Relaxed structures: Fd-3m LuRh2(110) on F-43m InAs(110)

2 cells of LuRh2(110) on 3 of InAs(110), with [001] along [1-1-2]; the film is strained by +0.9% and +0.9% in the plane and −0.6% along its normal. The learned potential PET-MAD placed the film on the substrate, for up to three pairs of terminations. DFT then relaxed up to 6 Å on each side of the interface, with the rest of the substrate held and the rest of the film rigid, and the same atoms of each slab alone.

The interface (33 As, 33 In, 20 Lu and 40 Rh atoms), relaxed in r2SCAN+rVV10:
126
Lattice="4.3047 6.0877 0 -8.6093 6.0877 0 0 0 48" pbc="T T F"
As -2.147 1.722 6.805
As -6.452 7.81 6.805
As -2.147 7.81 6.805
In 0.003 0.433 7.538
In -4.302 6.521 7.538
In 0.003 6.521 7.538
In -2.143 3.034 9.117
In -6.447 9.122 9.117
In -2.143 9.122 9.117
As -4.296 4.554 9.239
As 0.009 4.554 9.239
As -4.296 10.642 9.239
As -2.148 1.553 11.332
As -6.453 7.641 11.332
As -2.148 7.641 11.332
In 0.003 0.021 11.391
In -4.301 6.109 11.391
In 0.003 6.109 11.391
In -2.152 3.044 13.509
In 2.152 3.044 13.509
As -4.305 4.566 13.509
As 0 4.566 13.509
In -2.152 9.132 13.509
As -4.305 10.653 13.509
In 0 0 15.661
As -2.152 1.522 15.661
In -4.305 6.088 15.661
In 0 6.088 15.661
As -6.457 7.61 15.661
As -2.152 7.61 15.661
In -2.152 3.044 17.813
In 2.152 3.044 17.813
As -4.305 4.566 17.813
As 0 4.566 17.813
In -2.152 9.132 17.813
As -4.305 10.653 17.813
In 0 0 19.966
As -2.152 1.522 19.966
In -4.305 6.088 19.966
In 0 6.088 19.966
As -6.457 7.61 19.966
As -2.152 7.61 19.966
In -2.152 3.044 22.118
In 2.152 3.044 22.118
As -4.305 4.566 22.118
As 0 4.566 22.118
In -2.152 9.132 22.118
As -4.305 10.653 22.118
In -0.048 0.092 24.172
In -4.268 6.176 24.159
As -6.459 7.617 24.257
As -2.108 7.638 24.33
As 2.106 7.632 24.29
In -0.001 6.008 24.353
As -4.21 4.499 26.141
As -4.403 10.74 26.301
In 2.121 3.047 26.406
In -2.181 9.351 26.364
As -0.064 4.48 26.576
In -2.329 2.675 26.737
In -3.627 5.895 28.232
In 0.568 6.667 28.36
As -6.335 7.636 28.605
In -4.345 11.956 28.615
Rh -1.322 4.459 28.753
As -2.398 9.328 29.128
Rh -1.785 7.06 29.741
Rh 2.486 3.672 29.776
Rh -5.811 5.551 29.782
As -1.655 2.464 30.001
Rh 2.811 6.212 30.808
Lu -4.316 7.828 30.907
Rh -3.769 10.586 30.915
Lu 0.131 4.825 30.984
Rh 0.566 7.678 31.025
Lu 1.028 1.602 31.124
Lu -3.283 4.674 31.087
Rh -1.433 9.309 31.298
Rh -1.549 2.438 32.412
Rh 2.697 4.092 32.393
Rh -6.033 5.55 32.426
Rh -1.603 6.989 32.375
Lu -0.021 0.133 33.631
Rh -1.586 4.736 33.633
Rh -3.78 6.224 33.589
Lu 1.112 6.313 33.577
Rh -5.868 7.842 33.634
Lu -3.213 9.306 33.599
Lu -4.279 3.209 33.704
Rh 0.573 3.227 33.656
Rh -1.577 2.51 35.002
Rh 2.7 4.019 34.971
Rh -5.902 5.557 34.982
Rh -1.645 7.037 34.955
Lu 1.089 1.732 36.211
Lu -3.215 4.776 36.211
Lu 0.005 4.764 36.211
Rh 2.699 6.292 36.209
Lu -4.3 7.808 36.211
Rh 0.547 7.812 36.21
Rh -1.605 9.336 36.209
Rh -3.758 10.856 36.21
Rh -1.622 2.461 37.566
Rh 2.717 4.032 37.567
Rh -5.926 5.505 37.566
Rh -1.588 7.076 37.567
Lu -0.016 0.161 38.714
Lu -4.321 3.205 38.714
Lu 1.114 6.327 38.716
Lu -3.19 9.371 38.716
Rh 0.548 3.241 38.763
Rh -1.599 4.769 38.763
Rh -3.757 6.285 38.763
Rh -5.904 7.812 38.763
Rh -1.548 2.57 40.209
Rh 2.642 3.923 40.207
Rh -5.853 5.614 40.209
Rh -1.662 6.967 40.207
Rh 2.703 6.288 41.145
Rh 0.549 7.805 41.148
Rh -1.601 9.332 41.145
Rh -3.756 10.849 41.148
Lu 1.01 1.621 41.205
Lu -3.294 4.665 41.205
Lu 0.08 4.866 41.204
Lu -4.225 7.909 41.204

The strained slab of Fd-3m LuRh2(110) alone (20 Lu and 40 Rh atoms), relaxed in r2SCAN+rVV10:
60
Lattice="4.3047 6.0877 0 -8.6093 6.0877 0 0 0 25.6" pbc="T T F"
Rh -1.469 2.676 7.153
Rh 2.545 3.788 7.154
Rh -5.774 5.72 7.153
Rh -1.759 6.831 7.154
Lu 1.038 1.656 8.152
Lu -3.267 4.699 8.152
Lu 0.038 4.807 8.153
Lu -4.267 7.851 8.153
Rh 2.691 6.276 8.354
Rh 0.538 7.798 8.354
Rh -1.614 9.32 8.354
Rh -3.767 10.842 8.354
Rh -1.613 2.475 9.661
Rh 2.688 3.991 9.661
Rh -5.917 5.519 9.661
Rh -1.617 7.035 9.661
Lu -0.01 0.176 10.81
Lu -4.315 3.22 10.81
Lu 1.085 6.29 10.809
Lu -3.22 9.334 10.809
Rh 0.538 3.233 10.911
Rh -1.614 4.755 10.911
Rh -3.767 6.277 10.911
Rh -5.919 7.799 10.911
Rh -1.612 2.479 12.229
Rh 2.685 3.989 12.229
Rh -5.917 5.523 12.229
Rh -1.619 7.033 12.229
Lu 1.079 1.719 13.457
Lu -3.225 4.763 13.457
Lu -0.005 4.751 13.457
Rh 2.69 6.279 13.455
Lu -4.31 7.794 13.457
Rh 0.537 7.799 13.457
Rh -1.615 9.323 13.455
Rh -3.768 10.843 13.457
Rh -1.631 2.448 14.813
Rh 2.707 4.019 14.814
Rh -5.936 5.492 14.813
Rh -1.598 7.063 14.814
Lu -0.026 0.148 15.961
Lu -4.33 3.192 15.961
Rh 0.538 3.228 16.01
Rh -1.609 4.755 16.01
Rh -3.766 6.272 16.01
Lu 1.104 6.314 15.963
Rh -5.914 7.799 16.01
Lu -3.2 9.357 15.963
Rh -1.558 2.557 17.455
Rh 2.632 3.91 17.454
Rh -5.862 5.601 17.455
Rh -1.672 6.953 17.454
Rh 2.694 6.275 18.392
Rh 0.539 7.792 18.395
Rh -1.611 9.319 18.392
Rh -3.765 10.836 18.395
Lu 1 1.608 18.452
Lu -3.304 4.652 18.452
Lu 0.07 4.853 18.451
Lu -4.235 7.896 18.451

The interface (33 As, 33 In, 20 Lu and 40 Rh atoms), relaxed in r2SCAN+rVV10:
126
Lattice="4.3047 6.0877 0 -8.6093 6.0877 0 0 0 50.4" pbc="T T F"
As -2.147 1.722 7.504
As -6.452 7.81 7.504
As -2.147 7.81 7.504
In 0.003 0.433 8.237
In -4.302 6.521 8.237
In 0.003 6.521 8.237
In -2.143 3.034 9.816
In -6.447 9.122 9.816
In -2.143 9.122 9.816
As -4.296 4.554 9.938
As 0.009 4.554 9.938
As -4.296 10.642 9.938
As -2.148 1.553 12.031
As -6.453 7.641 12.031
As -2.148 7.641 12.031
In 0.003 0.021 12.09
In -4.301 6.109 12.09
In 0.003 6.109 12.09
In -2.152 3.044 14.207
In 2.152 3.044 14.207
As -4.305 4.566 14.207
As 0 4.566 14.207
In -2.152 9.132 14.207
As -4.305 10.653 14.207
In 0 0 16.36
As -2.152 1.522 16.36
In -4.305 6.088 16.36
In 0 6.088 16.36
As -6.457 7.61 16.36
As -2.152 7.61 16.36
In -2.152 3.044 18.512
In 2.152 3.044 18.512
As -4.305 4.566 18.512
As 0 4.566 18.512
In -2.152 9.132 18.512
As -4.305 10.653 18.512
In 0 0 20.665
As -2.152 1.522 20.665
In -4.305 6.088 20.665
In 0 6.088 20.665
As -6.457 7.61 20.665
As -2.152 7.61 20.665
In -2.152 3.044 22.817
In 2.152 3.044 22.817
As -4.305 4.566 22.817
As 0 4.566 22.817
In -2.152 9.132 22.817
As -4.305 10.653 22.817
In -0.011 6.186 24.849
In -4.278 6.133 24.927
As -6.45 7.602 24.947
As -2.124 1.52 24.995
As -2.167 7.699 25.008
In -4.299 12.111 25.042
As -0.16 4.462 26.799
As -4.249 4.526 27.037
In -2.253 9.323 27.12
In 2.062 3.03 27.152
In -2.285 2.715 27.386
As -4.411 10.807 27.402
In 0.309 6.204 28.668
In -7.678 6.996 28.822
In -4.326 5.907 29.236
As -2.074 7.631 29.193
As -0.848 3.477 29.768
Rh 2.252 7.465 29.873
Rh -1.924 10.005 30.129
As -6.036 8.971 30.451
Rh -6.16 6.511 31.16
Lu -4.447 11.297 31.161
Rh 0.282 2.025 31.344
Lu -0.104 8.21 31.305
Lu 0.865 4.982 31.615
Lu -3.512 8.045 31.565
Rh -4.098 4.953 31.722
Rh -1.963 3.546 31.79
Rh 2.472 7.158 32.685
Rh -2.092 10.429 32.72
Rh -1.954 5.836 32.84
Rh -6.218 8.727 32.895
Lu -7.858 6.522 33.953
Rh 0.25 6.592 34.002
Lu -0.326 3.439 34.093
Rh 2.367 4.972 34.08
Lu -4.673 6.531 34.055
Rh -1.896 8.134 34.055
Rh -4.1 9.572 34.115
Lu -3.592 3.492 34.16
Rh 2.422 7.335 35.279
Rh -1.906 10.435 35.296
Rh -1.89 5.844 35.395
Rh -6.238 8.834 35.453
Rh 0.22 1.982 36.646
Rh -1.931 3.505 36.648
Rh -4.084 5.026 36.646
Lu 0.763 5.032 36.648
Rh -6.235 6.549 36.648
Lu -3.542 8.076 36.648
Lu -0.322 8.064 36.648
Lu -4.627 11.108 36.648
Rh 2.365 7.295 37.902
Rh -1.939 10.339 37.902
Rh -1.943 5.77 38.012
Rh -6.248 8.814 38.012
Lu -3.521 3.532 39.22
Lu -0.313 3.504 39.224
Rh 2.392 5.034 39.234
Lu -4.618 6.548 39.224
Lu -7.826 6.576 39.22
Rh 0.224 6.566 39.233
Rh -1.912 8.078 39.234
Rh -4.081 9.61 39.233
Rh 2.399 7.34 40.433
Rh -1.906 10.384 40.433
Rh -1.874 5.864 40.678
Rh -6.179 8.908 40.678
Rh 0.221 1.981 41.671
Rh -1.922 3.501 41.671
Rh -4.083 5.024 41.671
Rh -6.227 6.545 41.671
Lu 0.762 5.027 41.761
Lu -3.542 8.07 41.761
Lu -0.198 8.234 41.888
Lu -4.502 11.278 41.888
Rh 2.198 7.052 42.919
Rh -2.107 10.095 42.919

The strained slab of Fd-3m LuRh2(110) alone (20 Lu and 40 Rh atoms), relaxed in r2SCAN+rVV10:
60
Lattice="4.3047 6.0877 0 -8.6093 6.0877 0 0 0 25.6" pbc="T T F"
Rh 2.189 7.08 6.529
Rh -2.117 10.124 6.529
Lu -0.202 8.261 7.568
Lu -4.508 11.303 7.57
Lu 0.77 5.072 7.71
Lu -3.533 8.116 7.71
Rh 0.209 2.008 7.803
Rh -1.929 3.521 7.804
Rh -4.095 5.053 7.802
Rh -6.234 6.564 7.805
Rh -1.885 5.881 8.837
Rh -6.19 8.925 8.837
Rh 2.381 7.347 9.031
Rh -1.923 10.389 9.031
Lu -0.317 3.531 10.212
Lu -3.522 3.564 10.225
Rh 2.382 5.064 10.247
Lu -7.827 6.608 10.225
Lu -4.622 6.575 10.212
Rh 0.227 6.586 10.245
Rh -1.922 8.107 10.248
Rh -4.077 9.63 10.245
Rh -1.936 5.809 11.498
Rh 2.39 7.365 11.53
Rh -6.24 8.854 11.498
Rh -1.915 10.409 11.53
Rh 0.223 2.014 12.809
Rh -1.928 3.536 12.81
Rh -4.082 5.058 12.809
Lu 0.765 5.064 12.81
Rh -6.233 6.58 12.81
Lu -3.539 8.107 12.81
Lu -0.319 8.096 12.81
Lu -4.624 11.139 12.81
Rh 2.368 7.327 14.064
Rh -1.937 10.371 14.064
Rh -1.941 5.801 14.175
Rh -6.246 8.845 14.175
Lu -0.311 3.536 15.386
Lu -3.519 3.563 15.383
Rh 2.395 5.065 15.397
Lu -7.823 6.607 15.383
Lu -4.615 6.58 15.386
Rh 0.226 6.598 15.396
Rh -1.91 8.109 15.397
Rh -4.078 9.642 15.396
Rh 2.401 7.372 16.596
Rh -1.903 10.416 16.596
Rh -1.872 5.895 16.841
Rh -6.176 8.939 16.841
Rh 0.224 2.012 17.833
Rh -1.92 3.532 17.834
Rh -4.081 5.056 17.833
Rh -6.224 6.576 17.834
Lu 0.765 5.058 17.924
Lu -3.539 8.102 17.924
Lu -0.195 8.265 18.051
Lu -4.5 11.309 18.051
Rh 2.201 7.083 19.082
Rh -2.104 10.127 19.082

The interface (33 As, 33 In, 20 Lu and 40 Rh atoms), relaxed in r2SCAN+rVV10:
126
Lattice="4.3047 6.0877 0 -8.6093 6.0877 0 0 0 50.4" pbc="T T F"
As -2.147 1.722 7.637
As -6.452 7.81 7.637
As -2.147 7.81 7.637
In 0.003 0.433 8.37
In -4.302 6.521 8.37
In 0.003 6.521 8.37
In -2.143 3.034 9.949
In -6.447 9.122 9.949
In -2.143 9.122 9.949
As -4.296 4.554 10.071
As 0.009 4.554 10.071
As -4.296 10.642 10.071
In 0.003 0.021 12.223
As -2.148 1.553 12.164
In -4.301 6.109 12.223
In 0.003 6.109 12.223
As -6.453 7.641 12.164
As -2.148 7.641 12.164
In -2.152 3.044 14.341
In 2.152 3.044 14.341
As -4.305 4.566 14.341
As 0 4.566 14.341
In -2.152 9.132 14.341
As -4.305 10.653 14.341
In 0 0 16.493
As -2.152 1.522 16.493
In -4.305 6.088 16.493
In 0 6.088 16.493
As -6.457 7.61 16.493
As -2.152 7.61 16.493
In -2.152 3.044 18.645
In 2.152 3.044 18.645
As -4.305 4.566 18.645
As 0 4.566 18.645
In -2.152 9.132 18.645
As -4.305 10.653 18.645
In 0 0 20.798
As -2.152 1.522 20.798
In -4.305 6.088 20.798
In 0 6.088 20.798
As -6.457 7.61 20.798
As -2.152 7.61 20.798
In -2.152 3.044 22.95
In 2.152 3.044 22.95
As -4.305 4.566 22.95
As 0 4.566 22.95
In -2.152 9.132 22.95
As -4.305 10.653 22.95
As -6.444 7.487 24.951
In -0.06 0.045 25.081
As -2.173 1.613 25.137
In 0.01 6.092 25.093
As -2.181 7.555 25.132
In -4.305 5.965 25.217
In 2.129 3.157 26.818
As -4.183 10.575 27.141
As 0.043 4.68 27.314
In -2.139 3.134 27.383
In -2.067 8.851 27.443
As -4.398 4.594 27.515
In 1.149 6.861 28.74
As -5.968 8.108 29.132
In 3.301 4.773 29.517
In -5.915 5.534 29.604
As -1.681 7.361 29.906
As -1.397 2.925 30.149
Rh 0.547 8.101 31.133
Lu -3.127 4.983 31.22
Lu 0.999 1.865 31.323
Lu 0.15 5.165 31.251
Rh 2.715 6.628 31.263
Lu -4.19 8.237 31.263
Rh -1.603 9.576 31.344
Rh -3.617 11.212 31.5
Rh 2.693 4.314 32.449
Rh -5.607 5.848 32.383
Rh -1.557 7.231 32.492
Rh -1.679 2.81 32.619
Lu -4.262 3.52 33.787
Rh 0.58 3.513 33.764
Lu 1.141 6.641 33.796
Rh -5.851 8.095 33.784
Lu 0.017 0.456 33.91
Rh -1.538 5.056 33.864
Rh -3.664 6.615 33.874
Lu -3.13 9.629 33.868
Rh 2.751 4.307 35.044
Rh -5.866 5.794 35.029
Rh -1.533 2.75 35.14
Rh -1.491 7.38 35.07
Lu 1.152 2.015 36.396
Lu 0.067 5.047 36.396
Lu -3.153 5.059 36.396
Rh 2.762 6.575 36.394
Lu -4.237 8.091 36.396
Rh 0.61 8.095 36.396
Rh -1.542 9.619 36.394
Rh -3.695 11.139 36.396
Rh -1.543 2.769 37.694
Rh 2.763 4.293 37.694
Rh -5.848 5.813 37.694
Rh -1.542 7.337 37.694
Lu 0.071 0.481 39.048
Lu -4.234 3.525 39.048
Rh 0.61 3.531 38.991
Rh -1.544 5.052 38.99
Rh -3.695 6.574 38.991
Lu 1.15 6.574 39.05
Rh -5.849 8.096 38.99
Lu -3.155 9.618 39.05
Rh -1.539 2.769 40.265
Rh 2.764 4.284 40.266
Rh -5.844 5.813 40.265
Rh -1.541 7.328 40.266
Rh 2.764 6.572 41.54
Rh 0.612 8.09 41.542
Rh -1.54 9.616 41.54
Rh -3.693 11.134 41.542
Lu 1.102 1.938 41.754
Lu -3.203 4.982 41.754
Lu 0.119 5.113 41.75
Lu -4.185 8.156 41.75
Rh -1.391 2.984 42.752
Rh 2.613 4.076 42.752
Rh -5.695 6.028 42.752
Rh -1.692 7.12 42.752

The strained slab of Fd-3m LuRh2(110) alone (20 Lu and 40 Rh atoms), relaxed in r2SCAN+rVV10:
60
Lattice="4.3047 6.0877 0 -8.6093 6.0877 0 0 0 25.6" pbc="T T F"
Lu 1.082 1.898 7.141
Lu -3.223 4.942 7.141
Lu 0.14 5.132 7.142
Lu -4.165 8.176 7.142
Rh 2.767 6.56 7.203
Rh 0.613 8.079 7.202
Rh -1.538 9.603 7.203
Rh -3.692 11.123 7.202
Rh -1.476 2.848 8.147
Rh 2.698 4.184 8.147
Rh -5.78 5.891 8.147
Rh -1.606 7.228 8.147
Lu 0.037 0.42 9.6
Lu -4.267 3.464 9.6
Rh 0.612 3.516 9.572
Rh -1.54 5.038 9.572
Rh -3.693 6.56 9.572
Lu 1.187 6.612 9.599
Rh -5.845 8.082 9.572
Lu -3.118 9.656 9.599
Rh -1.562 2.726 10.78
Rh 2.786 4.308 10.78
Rh -5.867 5.77 10.78
Rh -1.519 7.351 10.78
Lu 1.154 2.001 12.12
Lu -3.151 5.045 12.12
Lu 0.069 5.033 12.12
Rh 2.764 6.561 12.118
Lu -4.235 8.076 12.12
Rh 0.612 8.081 12.12
Rh -1.541 9.605 12.118
Rh -3.693 11.125 12.12
Rh -1.541 2.755 13.418
Rh 2.764 4.279 13.417
Rh -5.846 5.799 13.418
Rh -1.54 7.323 13.417
Rh 0.612 3.516 14.715
Rh -1.542 5.038 14.714
Rh -3.693 6.56 14.715
Rh -5.847 8.082 14.714
Lu 0.073 0.467 14.772
Lu -4.232 3.511 14.772
Lu 1.152 6.56 14.773
Lu -3.153 9.604 14.773
Rh -1.537 2.755 15.989
Rh 2.766 4.27 15.99
Rh -5.842 5.799 15.989
Rh -1.539 7.314 15.99
Rh 2.766 6.557 17.264
Rh 0.614 8.076 17.265
Rh -1.539 9.601 17.264
Rh -3.691 11.12 17.265
Lu 1.104 1.924 17.477
Lu -3.201 4.967 17.477
Lu 0.121 5.098 17.474
Lu -4.183 8.142 17.474
Rh -1.389 2.97 18.475
Rh 2.615 4.061 18.476
Rh -5.693 6.013 18.475
Rh -1.69 7.105 18.476
